Relaxed structures: P4/mbm KAlF4(102) on Pnma SnSe(100)

2 cells of KAlF4(102) on 6 of SnSe(100), with [010] along [012]; the film is strained by +1.3% and −3.7% in the plane and +1.6% along its normal. The learned potential PET-MAD placed the film on the substrate, for up to three pairs of terminations. DFT then relaxed up to 6 Å on each side of the interface, with the rest of the substrate held and the rest of the film rigid, and the same atoms of each slab alone.

The interface (28 Al, 112 F, 28 K, 48 Se and 48 Sn atoms), relaxed in r2SCAN+rVV10:
264
Lattice="4.1122 9.2161 0 -12.3366 0 0 0 0 56" pbc="T T F"
Sn -9.268 4.126 6.689
Sn -5.156 4.126 6.689
Sn -1.044 4.126 6.689
Sn -5.156 8.734 6.689
Sn -1.044 8.734 6.689
Sn 3.068 8.734 6.689
Se -7.212 2.27 6.994
Se -3.1 2.27 6.994
Se 1.012 2.27 6.994
Se -7.212 6.878 6.994
Se -3.1 6.878 6.994
Se 1.012 6.878 6.994
Se -9.27 4.575 9.391
Se -5.158 4.575 9.391
Se -1.045 4.575 9.391
Se -5.158 9.184 9.391
Se -1.045 9.184 9.391
Se 3.067 9.184 9.391
Sn -11.327 1.81 9.693
Sn -7.215 1.81 9.693
Sn -3.103 1.81 9.693
Sn -7.215 6.418 9.693
Sn -3.103 6.418 9.693
Sn 1.01 6.418 9.693
Sn -9.252 2.869 12.453
Sn -5.14 2.869 12.453
Sn -1.028 2.869 12.453
Sn -5.14 7.477 12.453
Sn -1.028 7.477 12.453
Sn 3.084 7.477 12.453
Se -11.309 0.089 12.788
Se -7.196 0.089 12.788
Se -3.084 0.089 12.788
Se -7.196 4.697 12.788
Se -3.084 4.697 12.788
Se 1.028 4.697 12.788
Se -9.252 2.393 15.178
Se -5.14 2.393 15.178
Se -1.028 2.393 15.178
Se -5.14 7.001 15.178
Se -1.028 7.001 15.178
Se 3.084 7.001 15.178
Sn -11.309 0.565 15.513
Sn -7.196 0.565 15.513
Sn -3.084 0.565 15.513
Sn -7.196 5.173 15.513
Sn -3.084 5.173 15.513
Sn 1.028 5.173 15.513
Sn -9.252 4.043 18.196
Sn -5.14 4.043 18.196
Sn -1.028 4.043 18.196
Sn -5.14 8.651 18.196
Sn -1.028 8.651 18.196
Sn 3.084 8.651 18.196
Se -11.309 2.216 18.531
Se -7.196 2.216 18.531
Se -3.084 2.216 18.531
Se -7.196 6.824 18.531
Se -3.084 6.824 18.531
Se 1.028 6.824 18.531
Se -9.252 4.519 20.921
Se -5.14 4.519 20.921
Se -1.028 4.519 20.921
Se -5.14 9.128 20.921
Se -1.028 9.128 20.921
Se 3.084 9.128 20.921
Sn -11.309 1.739 21.256
Sn -7.196 1.739 21.256
Sn -3.084 1.739 21.256
Sn -7.196 6.347 21.256
Sn -3.084 6.347 21.256
Sn 1.028 6.347 21.256
Sn -1.012 2.811 23.905
Sn -1.051 7.4 23.928
Sn -9.289 2.815 24.007
Sn -5.168 2.785 24.013
Sn -5.177 7.428 23.999
Sn 3.095 7.368 23.988
Se -3.115 4.635 24.241
Se 1.01 9.209 24.245
Se -11.337 0.036 24.299
Se -7.213 0.038 24.317
Se -7.208 4.638 24.334
Se 1.01 4.65 24.302
Se -1.089 2.322 26.569
Se -1.051 6.912 26.631
Se -9.27 2.35 26.719
Se -5.137 2.286 26.73
Se -5.157 6.942 26.707
Se 3.064 6.935 26.694
Sn -3.047 0.378 26.915
Sn -3.109 5.093 26.883
Sn -11.379 0.527 27.021
Sn -7.244 0.502 26.982
Sn -7.237 5.095 27.02
Sn 1.024 5.09 27.084
F 0.898 6.54 29.327
F -0.366 1.554 29.372
K -3.485 2.803 29.818
K -1.488 7.443 29.873
F -9.229 5.463 29.994
F -4.077 0.335 30.451
F -1.895 4.707 30.473
Al 1.774 6.184 30.781
Al -0.036 1.485 31.011
F -10.683 1.92 31.121
F 1.781 7.883 31.282
F -1.861 1.192 31.417
F 0.236 5.528 31.465
F -7.939 9.176 31.727
F -0.35 3.041 31.832
F -5.019 3.734 31.792
F -2.933 8.425 31.786
Al -3.251 0.116 31.968
K -7.437 4.575 31.958
Al -1.257 4.651 32.086
F 2.475 5.754 32.338
K -5.307 9.177 32.264
F -2.071 6.207 32.528
F -0.484 8.192 32.554
F -4.112 1.55 32.68
F -2.622 3.611 32.654
F -8.137 2.134 33.183
F -6.074 6.681 33.161
Al -4.279 3.25 33.304
Al -2.17 7.885 33.257
K -10.423 3.349 33.519
F 1.655 9.076 33.524
F -0.555 4.606 33.698
K -8.389 7.743 33.704
F -6.357 0.365 33.934
F -4.31 4.96 33.941
F -5.903 2.899 34.039
F -3.812 7.48 34.011
F -10.995 0.821 34.513
Al -7.207 1.8 34.649
F -8.923 5.371 34.555
Al -5.139 6.391 34.636
K 1.006 6.472 34.7
K -1.096 1.85 34.789
F -3.545 2.763 34.849
F -1.431 7.369 34.774
F -8.542 0.674 35.204
F -6.479 5.298 35.225
F -5.955 7.857 35.397
F -8.008 3.228 35.452
F 0.497 3.806 35.847
F 2.541 8.437 35.856
Al -10.13 0.355 36.011
K -3.961 0.356 36.012
Al -8.074 4.963 36.011
K -1.905 4.964 36.012
F -6.375 1.49 36.194
F -4.319 6.099 36.194
F -10.154 2.089 36.55
F -8.098 6.697 36.55
F -11.713 0.02 36.805
F -9.657 4.628 36.805
F -2.355 2.455 37.159
F -0.299 7.063 37.159
K -4.8 3.496 37.338
Al 1.369 3.494 37.337
K -2.744 8.104 37.338
Al 3.425 8.102 37.337
F -7.245 4.534 37.515
F -5.189 9.142 37.515
F 0.059 2.359 37.866
F 2.116 6.967 37.866
F -1.501 0.292 38.122
F 0.555 4.9 38.122
F -5.279 0.892 38.481
F -3.223 5.5 38.481
K -7.692 2.028 38.663
Al -1.524 2.027 38.662
K -5.636 6.636 38.663
Al 0.532 6.635 38.662
F -10.106 3.163 38.845
F -8.05 7.771 38.845
F -1.548 3.761 39.202
F 0.508 8.37 39.202
F -3.108 1.692 39.456
F -1.052 6.3 39.456
F -6.086 4.127 39.811
F -4.03 8.735 39.811
K -10.587 0.56 39.989
Al -4.418 0.558 39.988
K -8.53 5.168 39.989
Al -2.362 5.166 39.988
F -0.695 1.598 40.166
F 1.361 6.206 40.166
F -3.671 4.031 40.517
F -1.615 8.639 40.517
F -5.231 1.964 40.773
F -3.175 6.572 40.773
F -9.009 2.564 41.132
F -6.953 7.172 41.132
Al -5.255 3.699 41.313
K 0.914 3.7 41.314
Al -3.199 8.307 41.313
K 2.97 8.308 41.314
F -3.557 0.227 41.497
F -1.5 4.835 41.497
F -7.335 0.826 41.853
F -5.279 5.434 41.853
F -6.838 3.364 42.107
F -4.782 7.972 42.107
F 0.464 1.191 42.462
F 2.52 5.799 42.462
Al -8.148 2.23 42.64
K -1.981 2.232 42.64
Al -6.092 6.839 42.64
K 0.075 6.84 42.64
F -4.426 3.27 42.817
F -2.37 7.878 42.817
F -9.482 1.137 43.23
F -7.425 5.745 43.23
F -8.964 3.641 43.436
F -6.908 8.249 43.436
F -0.501 4.141 43.832
F 1.555 8.749 43.832
K -4.836 0.783 43.925
K -2.78 5.391 43.925
Al -11.102 0.772 44.018
Al -9.046 5.38 44.018
F -7.247 1.881 44.136
F -5.191 6.489 44.136
F -0.392 0.421 44.727
F -11.163 2.477 44.656
F 1.665 5.029 44.727
F -9.107 7.085 44.656
F -3.259 2.982 44.94
F -1.203 7.59 44.94
K -5.855 3.947 44.952
K -3.798 8.555 44.952
Al 0.344 3.943 45.376
Al 2.4 8.551 45.376
F -10.254 0.288 45.491
F -8.198 4.896 45.491
F -2.587 0.816 46.011
F -1 2.901 46.049
F -0.531 5.424 46.011
F 1.056 7.509 46.049
Al -2.724 2.568 46.551
Al -0.668 7.177 46.551
K -8.916 2.596 46.653
K -6.86 7.204 46.653
F -7.112 0.727 46.829
F -5.056 5.335 46.829
F -4.539 2.182 46.902
F 1.178 3.755 46.908
F -2.483 6.79 46.902
F 3.234 8.363 46.908
F -2.883 4.307 47.076
F -0.827 8.915 47.076
Al -5.808 1.29 47.802
Al -3.752 5.898 47.802
F -2.226 2.115 48.162
F -6.689 2.728 48.159
F -0.17 6.723 48.162
F -4.633 7.336 48.159
K -0.757 4.267 48.718
K 1.299 8.875 48.718
F -5.174 0.822 49.294
F -3.117 5.43 49.294

The strained slab of P4/mbm KAlF4(102) alone (28 Al, 112 F and 28 K atoms), relaxed in r2SCAN+rVV10:
168
Lattice="4.1122 9.2161 0 -12.3366 0 0 0 0 33.6" pbc="T T F"
F -0.827 1.647 6.862
F 1.228 6.255 6.862
K -3.25 2.612 7.399
K -1.195 7.221 7.399
F -3.878 0.084 7.971
F -10.749 1.813 8.033
F -1.822 4.692 7.971
F -8.694 6.421 8.032
Al -0.07 1.493 8.357
Al 1.985 6.101 8.357
F -1.834 1.081 9.085
F 0.221 5.689 9.084
F -4.958 3.73 9.218
F -2.902 8.338 9.218
F -11.973 0.11 9.282
F -0.258 3.024 9.266
F -9.917 4.719 9.283
F 1.8 7.633 9.264
K -9.4 0.011 9.529
K -7.344 4.619 9.528
Al -3.237 0.032 9.588
Al -1.181 4.641 9.588
F -4.147 1.534 10.082
F -2.578 3.571 10.125
F -2.092 6.142 10.082
F -0.522 8.181 10.125
F -8.149 2.096 10.635
F -6.093 6.704 10.635
Al -4.266 3.235 10.745
Al -2.21 7.843 10.745
K -10.429 3.209 11.162
F -0.527 4.524 11.207
K -8.373 7.817 11.162
F 1.53 9.132 11.207
F -6.397 0.338 11.397
F -4.342 4.946 11.398
F -5.912 2.877 11.471
F -3.857 7.485 11.47
F -11.029 0.793 11.991
F -8.973 5.401 11.991
Al -7.22 1.783 12.103
Al -5.165 6.391 12.103
K -1.118 1.867 12.219
K 0.938 6.475 12.219
F -3.565 2.741 12.295
F -1.509 7.349 12.295
F -8.573 0.685 12.678
F -6.517 5.293 12.678
F -8.033 3.238 12.886
F -5.977 7.846 12.886
F 0.462 3.806 13.335
F 2.518 8.414 13.335
Al -10.159 0.349 13.48
K -3.99 0.351 13.48
Al -8.103 4.958 13.48
K -1.934 4.959 13.48
F -6.405 1.485 13.663
F -4.348 6.093 13.663
F -10.183 2.084 14.019
F -8.127 6.692 14.019
F -11.743 0.015 14.273
F -9.687 4.623 14.273
F -2.384 2.45 14.628
F -0.328 7.058 14.628
K -4.829 3.491 14.806
Al 1.34 3.489 14.806
K -2.773 8.099 14.806
Al 3.396 8.097 14.806
F -7.274 4.529 14.983
F -5.218 9.137 14.983
F 0.03 2.354 15.335
F 2.086 6.962 15.335
F -1.53 0.287 15.591
F 0.526 4.895 15.591
F -5.308 0.887 15.95
F -3.252 5.495 15.95
K -7.721 2.023 16.131
Al -1.553 2.022 16.131
K -5.665 6.631 16.131
Al 0.503 6.63 16.131
F -10.135 3.158 16.314
F -8.079 7.766 16.314
F -1.577 3.756 16.67
F 0.479 8.364 16.67
F -3.137 1.687 16.924
F -1.081 6.295 16.924
F -6.115 4.122 17.279
F -4.059 8.73 17.279
K -10.616 0.555 17.457
Al -4.447 0.553 17.457
K -8.56 5.163 17.457
Al -2.391 5.161 17.457
F -0.724 1.593 17.634
F 1.332 6.201 17.634
F -3.7 4.026 17.986
F -1.644 8.634 17.986
F -5.261 1.959 18.242
F -3.204 6.567 18.242
F -9.039 2.559 18.601
F -6.982 7.167 18.601
Al -5.284 3.694 18.782
K 0.885 3.695 18.783
Al -3.228 8.302 18.782
K 2.941 8.303 18.783
F -3.586 0.222 18.965
F -1.529 4.83 18.965
F -7.364 0.821 19.321
F -5.308 5.429 19.321
F -6.867 3.359 19.576
F -4.811 7.967 19.576
F 0.435 1.186 19.93
F 2.491 5.794 19.93
Al -8.177 2.225 20.108
K -2.01 2.227 20.109
Al -6.121 6.833 20.108
K 0.046 6.835 20.109
F -4.455 3.265 20.286
F -2.399 7.873 20.286
F -9.511 1.132 20.698
F -7.454 5.74 20.698
F -8.993 3.636 20.904
F -6.937 8.244 20.904
F -0.53 4.136 21.301
F 1.526 8.744 21.301
K -4.865 0.778 21.393
K -2.809 5.386 21.393
Al -11.132 0.767 21.486
Al -9.075 5.375 21.486
F -7.276 1.876 21.604
F -5.22 6.484 21.604
F -11.192 2.472 22.125
F -9.136 7.08 22.125
F -0.421 0.416 22.195
F 1.635 5.024 22.195
F -3.289 2.977 22.408
K -5.884 3.941 22.42
F -1.232 7.585 22.408
K -3.828 8.55 22.42
Al 0.315 3.938 22.845
Al 2.371 8.546 22.845
F -10.283 0.283 22.959
F -8.227 4.891 22.959
F -2.616 0.81 23.48
F -1.029 2.895 23.518
F -0.56 5.419 23.48
F 1.027 7.504 23.518
Al -2.753 2.563 24.02
Al -0.697 7.172 24.02
K -8.945 2.591 24.121
K -6.889 7.199 24.121
F -7.141 0.721 24.298
F -5.085 5.329 24.298
F -4.568 2.177 24.371
F 1.149 3.75 24.377
F -2.512 6.785 24.371
F 3.205 8.358 24.377
F -2.912 4.302 24.545
F -0.856 8.91 24.545
Al -5.837 1.285 25.271
Al -3.781 5.893 25.271
F -2.255 2.11 25.63
F -6.718 2.723 25.627
F -0.199 6.718 25.63
F -4.662 7.331 25.627
K -0.786 4.262 26.186
K 1.27 8.87 26.186
F -5.203 0.817 26.763
F -3.147 5.425 26.763

The interface (28 Al, 112 F, 28 K, 48 Se and 48 Sn atoms), relaxed in r2SCAN+rVV10:
264
Lattice="4.1122 9.2161 0 -12.3366 0 0 0 0 56" pbc="T T F"
Sn -9.268 4.126 6.644
Sn -5.156 4.126 6.644
Sn -1.044 4.126 6.644
Sn -5.156 8.734 6.644
Sn -1.044 8.734 6.644
Sn 3.068 8.734 6.644
Se -7.212 2.27 6.95
Se -3.1 2.27 6.95
Se 1.012 2.27 6.95
Se -7.212 6.878 6.95
Se -3.1 6.878 6.95
Se 1.012 6.878 6.95
Se -9.27 4.575 9.347
Se -5.158 4.575 9.347
Se -1.045 4.575 9.347
Se -5.158 9.184 9.347
Se -1.045 9.184 9.347
Se 3.067 9.184 9.347
Sn -11.327 1.81 9.649
Sn -7.215 1.81 9.649
Sn -3.103 1.81 9.649
Sn -7.215 6.418 9.649
Sn -3.103 6.418 9.649
Sn 1.01 6.418 9.649
Sn -9.252 2.869 12.408
Sn -5.14 2.869 12.408
Sn -1.028 2.869 12.408
Sn -5.14 7.477 12.408
Sn -1.028 7.477 12.408
Sn 3.084 7.477 12.408
Se -11.309 0.089 12.744
Se -7.196 0.089 12.744
Se -3.084 0.089 12.744
Se -7.196 4.697 12.744
Se -3.084 4.697 12.744
Se 1.028 4.697 12.744
Se -9.252 2.393 15.133
Se -5.14 2.393 15.133
Se -1.028 2.393 15.133
Se -5.14 7.001 15.133
Se -1.028 7.001 15.133
Se 3.084 7.001 15.133
Sn -11.309 0.565 15.469
Sn -7.196 0.565 15.469
Sn -3.084 0.565 15.469
Sn -7.196 5.173 15.469
Sn -3.084 5.173 15.469
Sn 1.028 5.173 15.469
Sn -9.252 4.043 18.151
Sn -5.14 4.043 18.151
Sn -1.028 4.043 18.151
Sn -5.14 8.651 18.151
Sn -1.028 8.651 18.151
Sn 3.084 8.651 18.151
Se -11.309 2.216 18.487
Se -7.196 2.216 18.487
Se -3.084 2.216 18.487
Se -7.196 6.824 18.487
Se -3.084 6.824 18.487
Se 1.028 6.824 18.487
Se -9.252 4.519 20.876
Se -5.14 4.519 20.876
Se -1.028 4.519 20.876
Se -5.14 9.128 20.876
Se -1.028 9.128 20.876
Se 3.084 9.128 20.876
Sn -11.309 1.739 21.212
Sn -7.196 1.739 21.212
Sn -3.084 1.739 21.212
Sn -7.196 6.347 21.212
Sn -3.084 6.347 21.212
Sn 1.028 6.347 21.212
Sn -0.992 2.814 23.906
Sn -5.153 7.445 23.934
Sn -1.021 7.429 23.874
Sn 3.119 7.393 23.907
Sn -9.265 2.826 23.973
Sn -5.14 2.799 23.978
Se -3.073 0.02 24.199
Se -11.312 0.055 24.203
Se -3.083 4.65 24.197
Se -7.189 0.059 24.268
Se -7.183 4.65 24.282
Se 1.03 4.659 24.281
Se -1.05 2.32 26.583
Se -1.018 6.938 26.581
Se -5.128 6.967 26.646
Se 3.107 6.968 26.61
Se -5.103 2.315 26.699
Se -9.247 2.36 26.687
Sn -3.083 5.14 26.832
Sn -3.022 0.397 26.876
Sn -7.214 0.531 26.93
Sn -11.344 0.487 26.955
Sn -7.206 5.117 26.967
Sn 1.071 5.14 27.039
F -0.092 1.286 29.314
F 1.183 6.754 29.252
K -3.18 3.049 29.777
K -1.179 7.752 29.763
F -8.993 5.58 29.956
F -3.625 0.579 30.447
F -1.941 5.286 30.443
Al 1.996 6.304 30.716
F -0.496 3.273 30.885
Al 0.135 1.542 30.958
F 0.416 5.67 31.296
F 2.051 7.991 31.291
F -10.704 2.204 31.505
F -7.569 9.174 31.478
F -4.874 3.725 31.745
F -2.73 8.297 31.749
F -1.453 1.237 31.774
Al -1.058 4.738 31.845
K -7.213 4.736 31.904
Al -2.991 0.195 32.016
K -9.156 0.09 32.213
F -9.709 5.811 32.288
F -2.456 3.724 32.412
F -0.292 8.296 32.404
F -3.837 1.616 32.739
F -1.642 6.184 32.811
F -7.83 2.266 33.103
F -5.821 6.825 33.116
Al -4.028 3.357 33.234
Al -1.909 7.938 33.24
F -0.18 4.201 33.288
K -10.071 3.423 33.639
K -8.162 7.87 33.569
F 1.769 9.011 33.599
F -6.146 0.465 33.798
F -4.089 5.079 33.814
F -3.527 7.559 34.031
F -5.596 2.98 34.067
F -10.745 0.885 34.455
F -8.652 5.486 34.491
Al -6.936 1.89 34.582
Al -4.891 6.486 34.583
K 1.218 6.486 34.575
K -0.834 1.893 34.733
F -3.187 2.972 34.758
F -1.112 7.608 34.785
F -8.297 0.783 35.122
F -6.222 5.38 35.162
F -7.76 3.316 35.385
F -5.693 7.94 35.362
F 0.737 3.914 35.787
F 2.806 8.512 35.799
Al -9.874 0.436 35.95
K -3.705 0.437 35.951
Al -7.818 5.044 35.95
K -1.649 5.045 35.951
F -6.12 1.572 36.133
F -4.063 6.18 36.133
F -9.898 2.171 36.489
F -7.842 6.779 36.489
F -11.457 0.101 36.744
F -9.401 4.709 36.744
F -2.099 2.537 37.099
F -0.043 7.145 37.099
Al -10.711 3.576 37.276
K -4.544 3.577 37.277
Al -8.655 8.184 37.276
K -2.488 8.185 37.277
F -9.045 0.007 37.454
F -6.989 4.615 37.454
F 0.315 2.44 37.805
F 2.372 7.048 37.805
F -1.245 0.373 38.061
F 0.811 4.981 38.061
F -5.023 0.973 38.42
F -2.967 5.581 38.42
K -7.436 2.11 38.602
Al -1.268 2.108 38.602
K -5.38 6.718 38.602
Al 0.788 6.716 38.602
F -9.85 3.244 38.785
F -7.794 7.852 38.785
F -1.292 3.843 39.141
F 0.764 8.451 39.141
F -2.852 1.774 39.395
F -0.795 6.382 39.395
F -5.83 4.209 39.75
F -3.774 8.817 39.75
K -10.331 0.641 39.928
Al -4.162 0.64 39.928
K -8.274 5.25 39.928
Al -2.106 5.248 39.928
F -0.439 1.679 40.105
F 1.617 6.288 40.105
F -3.415 4.112 40.456
F -1.359 8.72 40.456
F -4.975 2.046 40.713
F -2.919 6.654 40.713
F -8.753 2.646 41.071
F -6.697 7.253 41.071
Al -4.999 3.781 41.253
K 1.17 3.782 41.253
Al -2.943 8.389 41.253
K 3.226 8.39 41.253
F -3.3 0.308 41.436
F -1.244 4.917 41.436
F -7.079 0.907 41.792
F -5.023 5.515 41.792
F -6.582 3.446 42.046
F -4.526 8.054 42.046
F -11.617 1.273 42.401
F -9.56 5.881 42.401
Al -7.892 2.312 42.579
K -1.725 2.314 42.579
Al -5.836 6.92 42.579
K 0.331 6.922 42.579
F -4.17 3.352 42.756
F -2.114 7.96 42.756
F -9.22 1.204 43.142
F -7.163 5.812 43.142
F -8.73 3.717 43.357
F -6.674 8.325 43.357
F -0.248 4.241 43.826
F 1.808 8.849 43.826
Al -10.821 0.838 43.946
K -4.611 0.843 43.924
Al -8.765 5.446 43.946
K -2.554 5.451 43.924
F -7.024 1.992 44.064
F -4.968 6.6 44.064
F -10.881 2.55 44.572
F -8.825 7.158 44.572
F -0.101 0.495 44.696
F 1.956 5.103 44.696
K -5.504 3.96 45.004
K -3.448 8.568 45.004
F -3.042 3.026 45.078
F -0.986 7.634 45.078
Al 0.645 4.003 45.338
Al 2.701 8.611 45.338
F -9.949 0.339 45.427
F -7.893 4.947 45.427
F -2.313 0.846 46.05
F -0.694 2.94 45.99
F -0.257 5.454 46.05
F 1.362 7.548 45.99
F -6.04 1.272 46.222
F -3.984 5.88 46.222
K -8.503 2.565 46.529
K -6.447 7.173 46.529
Al -2.352 2.576 46.636
Al -0.296 7.184 46.636
F 1.544 3.764 46.834
F 3.6 8.372 46.834
F -2.471 4.3 47.223
F -0.415 8.908 47.223
F -4.098 2.41 47.302
F -2.042 7.018 47.302
Al -5.312 1.215 47.841
Al -3.256 5.823 47.841
F -1.658 2.11 48.169
F 0.398 6.718 48.169
F -6.815 1.768 48.463
F -4.759 6.376 48.463
K -0.243 4.277 48.777
K 1.813 8.885 48.777
F -4.554 0.915 49.344
F -2.498 5.523 49.344

The strained slab of P4/mbm KAlF4(102) alone (28 Al, 112 F and 28 K atoms), relaxed in r2SCAN+rVV10:
168
Lattice="4.1122 9.2161 0 -12.3366 0 0 0 0 33.6" pbc="T T F"
F -0.343 1.445 6.791
F 1.289 6.712 6.764
K -2.906 2.892 7.334
K -1.047 7.615 7.312
F -8.845 5.657 7.597
F -3.615 0.509 7.972
F -1.948 5.217 7.963
Al 2.039 6.28 8.239
Al 0.124 1.516 8.397
F -0.436 3.283 8.524
F 0.378 5.725 8.792
F -7.588 9.124 8.829
F -10.68 2.123 8.933
F 2.067 7.95 8.885
F -4.815 3.726 9.228
F -2.704 8.335 9.237
F -1.44 1.209 9.294
Al -1.046 4.761 9.398
K -7.185 4.726 9.479
Al -2.983 0.17 9.554
K -9.17 0.064 9.708
F -9.787 5.709 9.832
F -2.416 3.713 9.992
F -0.286 8.287 9.956
F -3.826 1.616 10.233
F -1.702 6.21 10.288
F -7.85 2.245 10.617
F -5.841 6.826 10.635
Al -4.025 3.355 10.743
Al -1.924 7.951 10.751
F -0.171 4.32 10.872
K -8.184 7.884 11.019
K -10.096 3.402 11.115
F 1.763 9.034 11.149
F -6.145 0.467 11.325
F -4.101 5.08 11.326
F -5.618 2.984 11.54
F -3.553 7.575 11.518
F -10.753 0.885 11.963
F -8.647 5.499 12.002
Al -6.946 1.894 12.095
Al -4.901 6.491 12.098
K 1.219 6.485 12.113
K -0.847 1.914 12.247
F -3.229 2.958 12.288
F -1.148 7.587 12.3
F -8.301 0.785 12.643
F -6.222 5.38 12.683
F -7.766 3.323 12.894
F -5.698 7.946 12.878
F 0.732 3.915 13.304
F 2.806 8.519 13.312
Al -9.88 0.444 13.465
K -3.711 0.445 13.465
Al -7.824 5.052 13.465
K -1.655 5.053 13.465
F -6.125 1.58 13.648
F -4.069 6.188 13.648
F -9.903 2.179 14.004
F -7.847 6.787 14.004
F -11.463 0.109 14.258
F -9.407 4.717 14.258
F -2.105 2.544 14.613
F -0.049 7.152 14.613
Al -10.717 3.584 14.791
K -4.55 3.585 14.791
Al -8.661 8.192 14.791
K -2.494 8.193 14.791
F -9.051 0.015 14.968
F -6.995 4.623 14.968
F 0.31 2.448 15.32
F 2.366 7.056 15.32
F -1.25 0.381 15.576
F 0.806 4.989 15.576
F -5.029 0.981 15.935
F -2.972 5.589 15.935
K -7.442 2.118 16.117
Al -1.274 2.116 16.116
K -5.386 6.726 16.117
Al 0.782 6.724 16.116
F -9.856 3.252 16.299
F -7.8 7.86 16.299
F -1.298 3.851 16.655
F 0.759 8.459 16.655
F -2.857 1.782 16.91
F -0.801 6.39 16.91
F -5.836 4.217 17.264
F -3.78 8.825 17.264
K -10.336 0.649 17.442
Al -4.167 0.648 17.442
K -8.28 5.257 17.442
Al -2.111 5.256 17.442
F -0.445 1.687 17.62
F 1.611 6.295 17.62
F -3.421 4.12 17.971
F -1.365 8.728 17.971
F -4.981 2.053 18.227
F -2.925 6.662 18.227
F -8.759 2.653 18.586
F -6.703 7.261 18.586
Al -5.005 3.789 18.767
K 1.164 3.79 18.768
Al -2.949 8.397 18.767
K 3.22 8.398 18.768
F -3.306 0.316 18.95
F -1.25 4.924 18.95
F -7.085 0.915 19.306
F -5.028 5.523 19.306
F -6.588 3.454 19.561
F -4.532 8.062 19.561
F -11.622 1.281 19.916
F -9.566 5.889 19.916
Al -7.898 2.32 20.093
K -1.731 2.322 20.094
Al -5.842 6.928 20.093
K 0.326 6.93 20.094
F -4.176 3.36 20.271
F -2.12 7.968 20.271
F -9.225 1.211 20.657
F -7.169 5.819 20.657
F -8.736 3.725 20.871
F -6.68 8.333 20.871
F -0.254 4.249 21.34
F 1.802 8.857 21.34
K -4.616 0.851 21.439
K -2.56 5.459 21.439
Al -10.827 0.846 21.461
Al -8.771 5.454 21.461
F -7.029 2 21.578
F -4.973 6.608 21.578
F -10.886 2.558 22.087
F -8.83 7.166 22.087
F -0.106 0.503 22.21
F 1.95 5.111 22.21
K -5.51 3.968 22.518
K -3.454 8.576 22.518
F -3.048 3.034 22.593
F -0.992 7.642 22.593
F -9.954 0.347 22.942
Al 0.639 4.011 22.852
F -7.898 4.955 22.942
Al 2.695 8.619 22.852
F -0.699 2.948 23.504
F 1.357 7.556 23.504
F -2.319 0.854 23.564
F -0.263 5.462 23.564
F -6.045 1.28 23.736
F -3.989 5.888 23.736
K -8.509 2.573 24.043
K -6.453 7.181 24.043
Al -2.358 2.584 24.15
Al -0.302 7.192 24.15
F 1.538 3.772 24.349
F 3.594 8.38 24.349
F -2.477 4.308 24.738
F -0.421 8.916 24.738
F -4.104 2.417 24.816
F -2.048 7.026 24.816
Al -5.318 1.223 25.356
Al -3.262 5.831 25.356
F -1.664 2.118 25.684
F 0.392 6.726 25.684
F -6.821 1.776 25.977
F -4.765 6.384 25.977
K -0.249 4.285 26.291
K 1.807 8.893 26.291
F -4.56 0.923 26.858
F -2.504 5.531 26.858
